Relaxed point defects in SiGe7 (R3m)

Each is one defect in a periodic cell, named by the atoms that it adds and removes. Nearby atoms may have rearranged, and its site needn't be the most stable one. Unless it was free, the lattice is the bulk crystal's, which may come from another functional.

One interstitial Si atom (Ge49Si8, charge -1, atomic moments summing to 0.4 μB), loosely relaxed in r2SCAN:
57
Lattice="-9.9712 3.4541 0 -1.9943 10.3624 0 -1.9943 -1.1514 -13.0293" pbc="T T T"
Si -5.916 5.847 -13.011
Si -3.167 -0.322 -12.751
Si -3.924 7.927 -12.623
Ge -7.951 2.283 -10.659
Ge -3.972 2.322 -10.677
Ge -9.966 5.75 -10.65
Ge -11.961 9.198 -10.662
Ge -5.964 5.764 -10.606
Ge -7.972 9.203 -10.634
Ge -3.965 9.136 -10.524
Ge -3.973 0.012 -9.826
Ge -5.958 3.448 -9.807
Ge -9.922 3.451 -9.835
Ge -11.943 6.91 -9.81
Ge -7.965 6.903 -9.808
Ge -9.961 10.353 -9.821
Ge -3.96 6.839 -9.678
Ge -9.978 3.45 -7.369
Ge -1.998 3.452 -7.352
Ge -7.979 6.917 -7.36
Ge -9.964 10.379 -7.372
Ge -5.987 3.448 -7.344
Ge -3.985 6.854 -7.25
Ge -5.98 10.36 -7.347
Ge -5.96 1.146 -6.505
Ge -1.979 1.156 -6.518
Ge -7.969 4.611 -6.523
Ge -3.978 4.567 -6.465
Ge -9.959 8.083 -6.543
Ge -5.97 8.058 -6.506
Ge -11.942 11.514 -6.519
Ge -1.98 1.191 -4.069
Ge -7.963 4.627 -4.063
Ge -9.946 8.097 -4.093
Ge -5.993 8.051 -4.062
Ge -11.934 11.52 -4.074
Ge -7.967 11.515 -4.051
Ge -3.984 4.598 -4.031
Ge -9.939 5.811 -3.27
Ge -1.969 5.768 -3.251
Ge -3.961 9.231 -3.328
Ge -7.952 2.326 -3.233
Ge -3.972 2.309 -3.215
Ge -5.957 5.761 -3.198
Ge -7.948 9.221 -3.197
Ge -4.142 9.199 -0.904
Ge -3.962 2.37 -0.771
Ge -2.002 5.85 -0.806
Ge -9.953 5.975 -0.84
Ge -9.88 12.589 -0.786
Ge -5.926 5.743 -0.732
Ge -7.92 9.184 -0.728
Si -1.993 3.602 -0.061
Si -5.97 3.467 -0.029
Si -7.907 6.914 -0.02
Si -9.903 10.301 -0.049
Si -5.941 10.454 0.001

One interstitial Si atom (Ge49Si8, charge -3, atomic moments summing to 0.5 μB), loosely relaxed in r2SCAN:
57
Lattice="-9.9712 3.4541 0 -1.9943 10.3624 0 -1.9943 -1.1514 -13.0293" pbc="T T T"
Si -6.299 5.486 -13.022
Ge -7.93 2.207 -10.678
Ge -3.985 2.291 -10.7
Ge -6.019 5.722 -10.66
Ge -9.946 5.8 -10.706
Ge -12.041 9.241 -10.678
Ge -7.936 9.172 -10.684
Ge -3.931 9.271 -10.689
Ge -9.89 3.471 -9.885
Ge -11.955 6.927 -9.875
Ge -3.952 -0.002 -9.834
Ge -5.959 3.421 -9.83
Ge -7.955 6.907 -9.775
Ge -4.022 6.953 -9.831
Ge -9.957 10.292 -9.842
Ge -5.987 3.441 -7.38
Ge -9.939 3.469 -7.423
Ge -2.004 3.48 -7.416
Ge -4.088 6.969 -7.361
Ge -9.982 10.34 -7.393
Ge -5.982 10.298 -7.368
Ge -7.909 6.957 -7.322
Ge -5.962 1.138 -6.571
Ge -1.978 1.16 -6.61
Ge -7.959 4.628 -6.554
Ge -3.986 4.636 -6.575
Ge -11.967 11.51 -6.59
Ge -9.957 8.056 -6.544
Ge -5.969 8.09 -6.217
Ge -1.956 1.151 -4.146
Ge -7.99 4.606 -4.112
Ge -4.02 4.574 -4.109
Ge -9.991 8.109 -4.091
Ge -11.969 11.52 -4.122
Ge -7.981 11.507 -4.114
Ge -5.968 8.051 -3.377
Ge -7.965 2.304 -3.277
Ge -3.947 2.258 -3.305
Ge -9.957 5.807 -3.288
Ge -2.045 5.767 -3.273
Ge -5.994 5.591 -3.099
Ge -8.088 9.302 -3.09
Ge -3.839 9.296 -3.121
Si -5.903 7.991 -0.896
Ge -3.824 2.06 -0.85
Ge -2.261 5.724 -0.809
Ge -9.859 6.021 -0.838
Ge -9.978 12.739 -0.794
Ge -6.266 5.228 -0.634
Ge -3.529 9.286 -0.635
Ge -8.348 9.594 -0.631
Si -1.997 3.45 -0.086
Si -7.915 7.239 -0.068
Si -5.814 3.04 -0.017
Si -9.71 3.809 -0.033
Si -5.897 10.163 -0.048
Si -10.404 10.544 -0.025

One interstitial Ge atom (Ge113Si16, charge +2), relaxed in r2SCAN:
129
Lattice="-15.954 0 0 -7.977 -13.8166 0 -7.977 4.6055 13.0293" pbc="T T T"
Si -13.962 -10.363 0.006
Si -17.913 -10.345 0.011
Si -10.002 -10.348 0.009
Si -19.923 -6.895 0.014
Si -15.95 -6.913 0.008
Si -11.967 -6.914 0.008
Si -7.995 -6.893 0.013
Si -17.952 -3.479 0.013
Si -13.958 -3.496 0.013
Si -9.967 -3.477 0.014
Si -5.981 -3.455 0.016
Si -7.954 0.003 0.012
Si -4.006 0.004 0.011
Ge -21.939 -12.66 0.86
Ge -17.934 -10.351 2.409
Ge -13.954 -10.358 2.407
Ge -9.978 -10.352 2.406
Ge -19.942 -6.89 2.413
Ge -15.953 -6.904 2.408
Ge -11.963 -6.906 2.408
Ge -7.972 -6.889 2.412
Ge -17.958 -3.454 2.411
Ge -13.959 -3.464 2.411
Ge -9.956 -3.456 2.413
Ge -5.981 -3.446 2.417
Ge -7.964 0 2.413
Ge -3.997 -0.001 2.412
Ge -21.935 -10.291 2.455
Ge -16.007 -0.027 2.465
Ge -11.909 -0.029 2.461
Ge -13.958 -12.659 3.244
Ge -15.944 -9.208 3.238
Ge -11.968 -9.209 3.24
Ge -17.944 -5.758 3.244
Ge -13.959 -5.767 3.239
Ge -9.975 -5.761 3.243
Ge -5.981 -5.752 3.248
Ge -7.974 -2.302 3.248
Ge -3.989 -2.302 3.247
Ge -17.911 -12.644 3.257
Ge -10.009 -12.643 3.259
Ge -19.906 -9.19 3.256
Ge -8.012 -9.188 3.256
Ge -15.954 -2.344 3.258
Ge -11.964 -2.347 3.255
Ge -13.957 1.155 3.431
Ge -23.924 -9.201 5.709
Ge -19.94 -9.201 5.709
Ge -15.95 -9.211 5.69
Ge -11.962 -9.209 5.69
Ge -17.947 -5.754 5.697
Ge -13.957 -5.755 5.691
Ge -9.962 -5.753 5.695
Ge -21.932 -5.747 5.701
Ge -19.944 -2.302 5.7
Ge -15.958 -2.303 5.712
Ge -11.955 -2.304 5.709
Ge -7.97 -2.301 5.7
Ge -17.953 1.15 5.712
Ge -9.963 1.147 5.708
Ge -5.984 1.151 5.696
Ge -13.957 1.157 5.875
Ge -19.909 -11.496 6.549
Ge -11.973 -11.511 6.515
Ge -21.934 -8.052 6.522
Ge -17.939 -8.06 6.513
Ge -13.958 -8.061 6.505
Ge -9.974 -8.059 6.511
Ge -23.928 -4.605 6.524
Ge -19.938 -4.606 6.524
Ge -15.951 -4.614 6.515
Ge -11.963 -4.615 6.513
Ge -21.935 -1.152 6.524
Ge -17.953 -1.156 6.523
Ge -13.957 -1.191 6.545
Ge -9.965 -1.156 6.524
Ge -7.973 2.305 6.516
Ge -23.961 -11.496 6.551
Ge -25.91 -8.061 8.966
Ge -21.934 -8.052 8.979
Ge -17.962 -8.06 8.968
Ge -13.957 -8.057 8.957
Ge -23.926 -4.6 8.98
Ge -19.943 -4.599 8.98
Ge -15.957 -4.586 8.971
Ge -11.96 -4.588 8.969
Ge -21.934 -1.149 8.98
Ge -17.948 -1.146 8.979
Ge -13.96 -1.141 8.997
Ge -9.969 -1.146 8.98
Ge -19.93 2.297 8.971
Ge -15.95 2.308 9.001
Ge -11.969 2.308 8.999
Ge -7.987 2.297 8.972
Ge -13.96 -10.368 9.748
Ge -15.959 -6.907 9.745
Ge -11.96 -6.908 9.748
Ge -23.929 -6.907 9.797
Ge -19.944 -6.904 9.801
Ge -25.921 -3.452 9.797
Ge -21.936 -3.453 9.804
Ge -17.952 -3.451 9.8
Ge -13.96 -3.454 9.785
Ge -23.929 -0.003 9.8
Ge -19.942 -0.002 9.801
Ge -15.96 0 9.809
Ge -11.961 0 9.806
Ge -17.948 3.456 9.795
Ge -13.961 3.464 9.809
Ge -9.974 3.455 9.791
Ge -27.86 -6.872 12.204
Ge -16.006 -6.872 12.202
Ge -13.959 -3.354 12.244
Ge -21.939 3.386 12.206
Ge -17.867 3.412 12.249
Ge -10.05 3.41 12.245
Ge -23.921 -6.909 12.258
Ge -19.952 -6.906 12.262
Ge -21.935 -3.455 12.267
Ge -25.918 -3.443 12.259
Ge -17.951 -3.445 12.26
Ge -23.934 -0.008 12.261
Ge -19.935 -0.009 12.262
Ge -15.947 0.007 12.27
Ge -11.969 0.004 12.267
Ge -13.956 3.45 12.27
Si -13.956 -5.659 12.994
Si -19.873 4.563 13.005
Si -8.048 4.564 13.006

One interstitial Si atom (Ge112Si17, charge +2), relaxed in r2SCAN:
129
Lattice="-15.954 0 0 -7.977 -13.8166 0 -7.977 4.6055 13.0293" pbc="T T T"
Si -17.949 -10.363 0.009
Si -21.9 -10.345 0.015
Si -13.99 -10.348 0.012
Si -19.935 -6.912 0.01
Si -15.954 -6.912 0.011
Si -11.978 -6.897 0.015
Si -7.958 -6.898 0.017
Si -17.945 -3.494 0.017
Si -13.955 -3.47 0.016
Si -9.967 -3.455 0.017
Si -5.982 -3.47 0.015
Si -11.944 0.002 0.015
Si -7.986 0.003 0.013
Si -9.957 -12.651 0.887
Ge -21.921 -10.351 2.412
Ge -17.941 -10.356 2.41
Ge -13.968 -10.351 2.409
Ge -19.939 -6.903 2.41
Ge -15.95 -6.905 2.411
Ge -11.96 -6.889 2.414
Ge -7.976 -6.89 2.416
Ge -17.946 -3.466 2.414
Ge -13.943 -3.455 2.414
Ge -5.992 -3.452 2.414
Ge -9.969 -3.447 2.417
Ge -11.952 0.001 2.416
Ge -7.984 0.001 2.414
Ge -9.968 -10.301 2.453
Ge -15.904 -0.024 2.457
Ge -4.033 -0.022 2.46
Ge -17.945 -12.657 3.248
Ge -19.931 -9.207 3.239
Ge -15.956 -9.207 3.245
Ge -17.946 -5.768 3.243
Ge -13.963 -5.761 3.248
Ge -9.97 -5.752 3.25
Ge -5.976 -5.758 3.247
Ge -7.979 -2.301 3.248
Ge -21.9 -12.642 3.26
Ge -13.994 -12.642 3.26
Ge -23.893 -9.192 3.258
Ge -12.001 -9.191 3.257
Ge -19.94 -2.342 3.259
Ge -15.954 -2.346 3.256
Ge -11.962 -2.301 3.25
Ge -17.948 1.153 3.407
Ge -23.926 -9.2 5.712
Ge -19.939 -9.211 5.691
Ge -15.949 -9.207 5.696
Ge -11.957 -9.202 5.712
Ge -21.933 -5.755 5.699
Ge -17.946 -5.757 5.695
Ge -13.95 -5.753 5.7
Ge -9.964 -5.746 5.703
Ge -19.944 -2.303 5.714
Ge -15.944 -2.303 5.711
Ge -11.958 -2.301 5.703
Ge -7.975 -2.302 5.701
Ge -13.951 1.149 5.713
Ge -5.984 1.149 5.715
Ge -9.969 1.152 5.7
Ge -17.943 1.16 5.866
Ge -15.958 -11.51 6.519
Ge -25.921 -8.052 6.524
Ge -21.925 -8.06 6.519
Ge -17.948 -8.063 6.51
Ge -13.96 -8.059 6.517
Ge -23.924 -4.606 6.527
Ge -19.939 -4.615 6.521
Ge -15.952 -4.615 6.516
Ge -11.961 -4.606 6.526
Ge -21.939 -1.156 6.526
Ge -17.945 -1.188 6.547
Ge -13.953 -1.155 6.525
Ge -9.968 -1.152 6.526
Ge -11.958 2.305 6.521
Ge -23.897 -11.495 6.553
Ge -11.993 -11.496 6.554
Ge -25.921 -8.054 8.981
Ge -21.949 -8.06 8.975
Ge -17.944 -8.058 8.963
Ge -13.943 -8.063 8.973
Ge -23.93 -4.598 8.983
Ge -19.942 -4.587 8.978
Ge -15.948 -4.588 8.975
Ge -11.961 -4.6 8.982
Ge -21.933 -1.146 8.983
Ge -17.946 -1.142 9.002
Ge -13.957 -1.145 8.982
Ge -9.967 -1.148 8.983
Ge -19.936 2.308 9.006
Ge -15.952 2.309 9.005
Ge -11.974 2.297 8.977
Ge -7.964 2.299 8.976
Ge -27.916 -6.907 9.8
Ge -23.932 -6.904 9.804
Ge -19.945 -6.908 9.754
Ge -15.947 -6.909 9.754
Ge -25.925 -3.453 9.806
Ge -21.938 -3.45 9.804
Ge -17.946 -3.457 9.795
Ge -13.956 -3.451 9.802
Ge -23.928 -0.001 9.804
Ge -19.945 0.001 9.814
Ge -15.948 0 9.812
Ge -11.964 -0.004 9.804
Ge -9.971 3.449 9.757
Ge -21.937 3.456 9.803
Ge -17.945 3.463 9.815
Ge -13.957 3.457 9.803
Ge -19.988 -6.876 12.215
Ge -15.897 -6.877 12.215
Ge -9.97 3.395 12.218
Ge -27.907 -6.91 12.261
Ge -23.939 -6.907 12.265
Ge -25.921 -3.455 12.269
Ge -21.937 -3.444 12.265
Ge -17.944 -3.377 12.259
Ge -13.951 -3.443 12.263
Ge -23.921 -0.006 12.265
Ge -19.935 0.007 12.274
Ge -15.953 0.005 12.272
Ge -11.968 -0.006 12.266
Ge -21.87 3.425 12.26
Ge -14.012 3.426 12.26
Ge -17.941 3.451 12.274
Si -17.944 -5.703 13.007
Si -23.895 4.582 13.017
Si -11.991 4.589 13.023
